Relaxed structures: P63/mmc MoSe2(0001) on Pm-3m CsPbCl3(100)

10 cells of MoSe2(0001) on 3 of CsPbCl3(100), with [1-100] along [010]; the film is strained by +2.0% and −1.9% in the plane and +0.2% along its normal. The learned potential PET-MAD placed the film on the substrate, for up to three pairs of terminations. DFT then relaxed up to 6 Å on each side of the interface, with the rest of the substrate held and the rest of the film rigid, and the same atoms of each slab alone.

The interface (36 Cl, 12 Cs, 40 Mo, 12 Pb and 80 Se atoms), relaxed in r2SCAN+rVV10:
180
Lattice="5.6251 0 0 0 16.8754 0 0 0 60.48" pbc="T T F"
Cl 2.775 2.801 7.266
Cl 2.775 8.427 7.266
Cl 2.775 14.052 7.266
Cs 5.617 -0.002 7.811
Cs 5.617 5.624 7.811
Cs 5.617 11.249 7.811
Pb 2.801 2.815 10.037
Pb 2.801 8.44 10.037
Pb 2.801 14.065 10.037
Cl 2.793 0.001 10.17
Cl 5.617 2.798 10.175
Cl 2.793 5.627 10.17
Cl 5.617 8.424 10.175
Cl 2.793 11.252 10.17
Cl 5.617 14.049 10.175
Cs 0 0 12.962
Cl 2.813 2.813 12.962
Cs 0 5.625 12.962
Cl 2.813 8.438 12.962
Cs 0 11.25 12.962
Cl 2.813 14.063 12.962
Cl 2.813 0 15.775
Cl 0 2.813 15.775
Pb 2.813 2.813 15.775
Cl 2.813 5.625 15.775
Cl 0 8.438 15.775
Pb 2.813 8.438 15.775
Cl 2.813 11.25 15.775
Cl 0 14.063 15.775
Pb 2.813 14.063 15.775
Cs 0 0 18.587
Cl 2.813 2.813 18.587
Cs 0 5.625 18.587
Cl 2.813 8.438 18.587
Cs 0 11.25 18.587
Cl 2.813 14.063 18.587
Cl 2.813 0 21.4
Cl 0 2.813 21.4
Pb 2.813 2.813 21.4
Cl 2.813 5.625 21.4
Cl 0 8.438 21.4
Pb 2.813 8.438 21.4
Cl 2.813 11.25 21.4
Cl 0 14.063 21.4
Pb 2.813 14.063 21.4
Cs 0.056 0.004 24.237
Cs 0.045 5.63 24.249
Cl 2.886 2.822 24.252
Cl 2.816 8.442 24.252
Cs 5.616 11.256 24.251
Cl 2.841 14.053 24.252
Cl 2.898 -0.001 26.568
Cl 0.092 2.81 26.579
Cl 2.868 5.63 26.585
Cl 5.623 8.443 26.594
Cl 2.787 11.254 26.592
Cl 0.029 14.074 26.593
Pb 2.909 2.813 26.939
Pb 2.8 8.441 26.941
Pb 2.835 14.068 26.939
Se 4.284 1.305 30.061
Se 1.471 2.995 30.078
Se 4.286 4.679 30.06
Se 1.472 6.37 30.058
Se 4.289 8.05 30.076
Se 1.474 9.742 30.064
Se 4.292 11.43 30.058
Se 1.473 13.115 30.067
Se 4.286 14.811 30.069
Se 1.47 16.492 30.054
Mo 0.548 1.299 31.717
Mo 3.367 2.993 31.722
Mo 0.548 4.687 31.72
Mo 3.357 6.362 31.718
Mo 0.557 8.053 31.72
Mo 3.364 9.747 31.718
Mo 0.549 11.428 31.719
Mo 3.366 13.115 31.717
Mo 0.554 14.809 31.716
Mo 3.355 16.496 31.716
Se 4.285 1.303 33.374
Se 1.471 2.992 33.372
Se 4.286 4.681 33.377
Se 1.474 6.368 33.378
Se 4.286 8.054 33.371
Se 1.476 9.743 33.375
Se 4.288 11.431 33.375
Se 1.475 13.118 33.372
Se 4.286 14.807 33.37
Se 1.472 16.492 33.375
Se 0.596 1.303 36.686
Se 3.409 2.991 36.686
Se 0.596 4.678 36.686
Se 3.409 6.366 36.686
Se 0.596 8.053 36.686
Se 3.409 9.741 36.686
Se 0.596 11.428 36.686
Se 3.409 13.116 36.686
Se 0.596 14.804 36.686
Se 3.409 16.491 36.686
Mo 4.332 1.303 38.344
Mo 1.52 2.991 38.344
Mo 4.332 4.678 38.344
Mo 1.52 6.366 38.344
Mo 4.332 8.053 38.344
Mo 1.52 9.741 38.344
Mo 4.332 11.428 38.344
Mo 1.52 13.116 38.344
Mo 4.332 14.804 38.344
Mo 1.52 16.491 38.344
Se 0.595 1.304 40.003
Se 3.408 2.991 40.003
Se 0.595 4.679 40.003
Se 3.408 6.366 40.003
Se 0.595 8.054 40.003
Se 3.408 9.741 40.003
Se 0.595 11.429 40.003
Se 3.408 13.117 40.003
Se 0.595 14.804 40.003
Se 3.408 16.492 40.003
Se 4.342 1.304 43.258
Se 1.529 2.991 43.258
Se 4.342 4.679 43.258
Se 1.529 6.366 43.258
Se 4.342 8.054 43.258
Se 1.529 9.741 43.258
Se 4.342 11.429 43.258
Se 1.529 13.116 43.258
Se 4.342 14.804 43.258
Se 1.529 16.491 43.258
Mo 0.605 1.303 44.916
Mo 3.418 2.991 44.916
Mo 0.605 4.678 44.916
Mo 3.418 6.366 44.916
Mo 0.605 8.053 44.916
Mo 3.418 9.741 44.916
Mo 0.605 11.428 44.916
Mo 3.418 13.116 44.916
Mo 0.605 14.803 44.916
Mo 3.418 16.491 44.916
Se 4.343 1.302 46.575
Se 1.53 2.99 46.575
Se 4.343 4.677 46.575
Se 1.53 6.365 46.575
Se 4.343 8.053 46.575
Se 1.53 9.74 46.575
Se 4.343 11.428 46.575
Se 1.53 13.115 46.575
Se 4.343 14.803 46.575
Se 1.53 16.49 46.575
Se 0.608 1.305 49.881
Se 3.421 2.993 49.881
Se 0.608 4.68 49.881
Se 3.421 6.368 49.881
Se 0.608 8.055 49.881
Se 3.421 9.743 49.881
Se 0.608 11.43 49.881
Se 3.421 13.118 49.881
Se 0.608 14.805 49.881
Se 3.421 16.493 49.881
Mo 4.342 1.306 51.53
Mo 1.53 2.994 51.53
Mo 4.342 4.681 51.53
Mo 1.53 6.369 51.53
Mo 4.342 8.056 51.53
Mo 1.53 9.744 51.53
Mo 4.342 11.431 51.53
Mo 1.53 13.119 51.53
Mo 4.342 14.806 51.53
Mo 1.53 16.494 51.53
Se 0.608 1.307 53.184
Se 3.421 2.994 53.184
Se 0.608 4.682 53.184
Se 3.421 6.369 53.184
Se 0.608 8.057 53.184
Se 3.421 9.744 53.184
Se 0.608 11.432 53.184
Se 3.421 13.12 53.184
Se 0.608 14.807 53.184
Se 3.421 16.495 53.184

The strained slab of P63/mmc MoSe2(0001) alone (40 Mo and 80 Se atoms), relaxed in r2SCAN+rVV10:
120
Lattice="5.6251 0 0 0 16.8754 0 0 0 38.4" pbc="T T F"
Se 4.304 1.302 7.665
Se 1.492 2.99 7.665
Se 4.305 4.677 7.665
Se 1.492 6.365 7.665
Se 4.305 8.053 7.665
Se 1.492 9.741 7.665
Se 4.304 11.429 7.665
Se 1.492 13.117 7.665
Se 4.304 14.804 7.665
Se 1.491 16.491 7.665
Mo 0.568 1.302 9.319
Mo 3.381 2.99 9.319
Mo 0.569 4.677 9.319
Mo 3.382 6.365 9.319
Mo 0.569 8.053 9.319
Mo 3.382 9.741 9.319
Mo 0.569 11.428 9.319
Mo 3.381 13.116 9.319
Mo 0.568 14.803 9.319
Mo 3.38 16.491 9.32
Se 4.304 1.302 10.976
Se 1.492 2.989 10.976
Se 4.305 4.677 10.976
Se 1.493 6.364 10.975
Se 4.305 8.053 10.975
Se 1.493 9.741 10.975
Se 4.305 11.429 10.975
Se 1.492 13.116 10.976
Se 4.304 14.803 10.976
Se 1.492 16.491 10.976
Se 0.574 1.297 14.257
Se 3.386 2.984 14.257
Se 0.574 4.672 14.257
Se 3.386 6.359 14.257
Se 0.574 8.047 14.257
Se 3.386 9.735 14.257
Se 0.574 11.422 14.257
Se 3.386 13.11 14.257
Se 0.574 14.797 14.257
Se 3.386 16.485 14.257
Mo 4.31 1.297 15.915
Mo 1.497 2.984 15.915
Mo 4.31 4.672 15.915
Mo 1.497 6.359 15.915
Mo 4.31 8.047 15.915
Mo 1.497 9.735 15.915
Mo 4.31 11.422 15.915
Mo 1.497 13.11 15.915
Mo 4.31 14.797 15.915
Mo 1.497 16.485 15.915
Se 0.573 1.297 17.574
Se 3.385 2.985 17.574
Se 0.573 4.672 17.574
Se 3.385 6.36 17.574
Se 0.573 8.047 17.574
Se 3.385 9.735 17.574
Se 0.573 11.422 17.574
Se 3.385 13.11 17.574
Se 0.573 14.797 17.574
Se 3.385 16.485 17.574
Se 4.319 1.297 20.829
Se 1.507 2.985 20.829
Se 4.319 4.672 20.829
Se 1.507 6.36 20.829
Se 4.319 8.047 20.829
Se 1.507 9.735 20.829
Se 4.319 11.422 20.829
Se 1.507 13.11 20.829
Se 4.319 14.797 20.829
Se 1.507 16.485 20.829
Mo 0.583 1.297 22.486
Mo 3.395 2.984 22.486
Mo 0.583 4.672 22.486
Mo 3.395 6.359 22.486
Mo 0.583 8.047 22.486
Mo 3.395 9.734 22.486
Mo 0.583 11.422 22.486
Mo 3.395 13.109 22.486
Mo 0.583 14.797 22.486
Mo 3.395 16.485 22.486
Se 4.32 1.296 24.145
Se 1.508 2.983 24.145
Se 4.32 4.671 24.145
Se 1.508 6.359 24.145
Se 4.32 8.046 24.145
Se 1.508 9.734 24.145
Se 4.32 11.421 24.145
Se 1.508 13.109 24.145
Se 4.32 14.796 24.145
Se 1.508 16.484 24.145
Se 0.586 1.298 27.452
Se 3.398 2.986 27.452
Se 0.586 4.674 27.452
Se 3.398 6.361 27.452
Se 0.586 8.049 27.452
Se 3.398 9.736 27.452
Se 0.586 11.424 27.452
Se 3.398 13.111 27.452
Se 0.586 14.799 27.452
Se 3.398 16.486 27.452
Mo 4.32 1.299 29.101
Mo 1.507 2.987 29.101
Mo 4.32 4.675 29.101
Mo 1.507 6.362 29.101
Mo 4.32 8.05 29.101
Mo 1.507 9.737 29.101
Mo 4.32 11.425 29.101
Mo 1.507 13.112 29.101
Mo 4.32 14.8 29.101
Mo 1.507 16.487 29.101
Se 0.586 1.3 30.755
Se 3.398 2.988 30.755
Se 0.586 4.675 30.755
Se 3.398 6.363 30.755
Se 0.586 8.05 30.755
Se 3.398 9.738 30.755
Se 0.586 11.425 30.755
Se 3.398 13.113 30.755
Se 0.586 14.8 30.755
Se 3.398 16.488 30.755

The interface (36 Cl, 12 Cs, 40 Mo, 12 Pb and 80 Se atoms), relaxed in r2SCAN+rVV10:
180
Lattice="5.6251 0 0 0 16.8754 0 0 0 60.48" pbc="T T F"
Pb 2.801 2.806 7.312
Pb 2.801 8.431 7.312
Pb 2.801 14.056 7.312
Cl 5.622 2.8 7.705
Cl 2.805 5.62 7.705
Cl 5.622 8.426 7.705
Cl 2.805 11.245 7.705
Cl 5.622 14.051 7.705
Cl 2.805 16.87 7.705
Cl 2.81 2.803 9.987
Cs 5.623 5.618 10.034
Cl 2.81 8.428 9.987
Cs 5.623 11.243 10.034
Cl 2.81 14.053 9.987
Cs 5.623 16.868 10.034
Cl 2.813 0 12.858
Cl 0 2.813 12.858
Pb 2.813 2.813 12.858
Cl 2.813 5.625 12.858
Cl 0 8.438 12.858
Pb 2.813 8.438 12.858
Cl 2.813 11.25 12.858
Cl 0 14.063 12.858
Pb 2.813 14.063 12.858
Cs 0 0 15.67
Cl 2.813 2.813 15.67
Cs 0 5.625 15.67
Cl 2.813 8.438 15.67
Cs 0 11.25 15.67
Cl 2.813 14.063 15.67
Cl 2.813 0 18.483
Cl 0 2.813 18.483
Pb 2.813 2.813 18.483
Cl 2.813 5.625 18.483
Cl 0 8.438 18.483
Pb 2.813 8.438 18.483
Cl 2.813 11.25 18.483
Cl 0 14.063 18.483
Pb 2.813 14.063 18.483
Cs 0 0 21.296
Cl 2.813 2.813 21.296
Cs 0 5.625 21.296
Cl 2.813 8.438 21.296
Cs 0 11.25 21.296
Cl 2.813 14.063 21.296
Cl 2.802 0.013 23.98
Cl 5.57 14.066 24.047
Cl 0.007 2.89 24.096
Cl 5.608 8.443 24.087
Cl 2.813 11.267 24.077
Pb 2.824 2.81 24.195
Cl 2.729 5.639 24.235
Pb 2.796 8.462 24.188
Pb 2.742 14.082 24.192
Cs 0.048 0.064 26.434
Cs 5.496 5.698 26.461
Cs 0.058 11.245 26.452
Cl 2.934 2.578 26.949
Cl 2.818 8.553 26.951
Cl 2.438 14.118 26.956
Se 4.039 0.682 30.057
Se 1.219 2.371 30.061
Se 4.043 4.064 30.063
Se 1.231 5.747 30.075
Se 4.047 7.428 30.068
Se 1.219 9.122 30.066
Se 4.038 10.807 30.059
Se 1.224 12.494 30.064
Se 4.05 14.184 30.059
Se 1.226 15.871 30.063
Mo 0.302 0.684 31.719
Mo 3.114 2.372 31.707
Mo 0.302 4.055 31.723
Mo 3.123 5.746 31.724
Mo 0.303 7.437 31.726
Mo 3.114 9.118 31.711
Mo 0.302 10.808 31.721
Mo 3.118 12.5 31.71
Mo 0.303 14.183 31.719
Mo 3.119 15.868 31.71
Se 4.035 0.683 33.367
Se 1.229 2.368 33.373
Se 4.038 4.052 33.375
Se 1.229 5.744 33.377
Se 4.038 7.437 33.378
Se 1.229 9.124 33.376
Se 4.034 10.809 33.368
Se 1.23 12.497 33.372
Se 4.039 14.184 33.372
Se 1.23 15.872 33.37
Se 0.353 0.683 36.682
Se 3.165 2.371 36.682
Se 0.353 4.058 36.682
Se 3.165 5.746 36.682
Se 0.353 7.433 36.682
Se 3.165 9.121 36.682
Se 0.353 10.809 36.682
Se 3.165 12.496 36.682
Se 0.353 14.184 36.682
Se 3.165 15.871 36.682
Mo 4.089 0.683 38.34
Mo 1.276 2.371 38.34
Mo 4.089 4.058 38.34
Mo 1.276 5.746 38.34
Mo 4.089 7.434 38.34
Mo 1.276 9.121 38.34
Mo 4.089 10.809 38.34
Mo 1.276 12.496 38.34
Mo 4.089 14.184 38.34
Mo 1.276 15.871 38.34
Se 0.352 0.684 39.999
Se 3.165 2.371 39.999
Se 0.352 4.059 39.999
Se 3.165 5.746 39.999
Se 0.352 7.434 39.999
Se 3.165 9.121 39.999
Se 0.352 10.809 39.999
Se 3.165 12.496 39.999
Se 0.352 14.184 39.999
Se 3.165 15.872 39.999
Se 4.098 0.684 43.254
Se 1.286 2.371 43.254
Se 4.098 4.059 43.254
Se 1.286 5.746 43.254
Se 4.098 7.434 43.254
Se 1.286 9.121 43.254
Se 4.098 10.809 43.254
Se 1.286 12.496 43.254
Se 4.098 14.184 43.254
Se 1.286 15.871 43.254
Mo 0.362 0.683 44.912
Mo 3.174 2.371 44.912
Mo 0.362 4.058 44.912
Mo 3.174 5.746 44.912
Mo 0.362 7.433 44.912
Mo 3.174 9.121 44.912
Mo 0.362 10.808 44.912
Mo 3.174 12.496 44.912
Mo 0.362 14.184 44.912
Mo 3.174 15.871 44.912
Se 4.099 0.682 46.57
Se 1.287 2.37 46.57
Se 4.099 4.057 46.57
Se 1.287 5.745 46.57
Se 4.099 7.432 46.57
Se 1.287 9.12 46.57
Se 4.099 10.808 46.57
Se 1.287 12.495 46.57
Se 4.099 14.183 46.57
Se 1.287 15.87 46.57
Se 0.365 0.685 49.877
Se 3.177 2.373 49.877
Se 0.365 4.06 49.877
Se 3.177 5.748 49.877
Se 0.365 7.435 49.877
Se 3.177 9.123 49.877
Se 0.365 10.81 49.877
Se 3.177 12.498 49.877
Se 0.365 14.185 49.877
Se 3.177 15.873 49.877
Mo 4.099 0.686 51.526
Mo 1.286 2.373 51.526
Mo 4.099 4.061 51.526
Mo 1.286 5.749 51.526
Mo 4.099 7.436 51.526
Mo 1.286 9.124 51.526
Mo 4.099 10.811 51.526
Mo 1.286 12.499 51.526
Mo 4.099 14.186 51.526
Mo 1.286 15.874 51.526
Se 0.365 0.687 53.18
Se 3.178 2.374 53.18
Se 0.365 4.062 53.18
Se 3.178 5.749 53.18
Se 0.365 7.437 53.18
Se 3.178 9.124 53.18
Se 0.365 10.812 53.18
Se 3.178 12.499 53.18
Se 0.365 14.187 53.18
Se 3.178 15.875 53.18
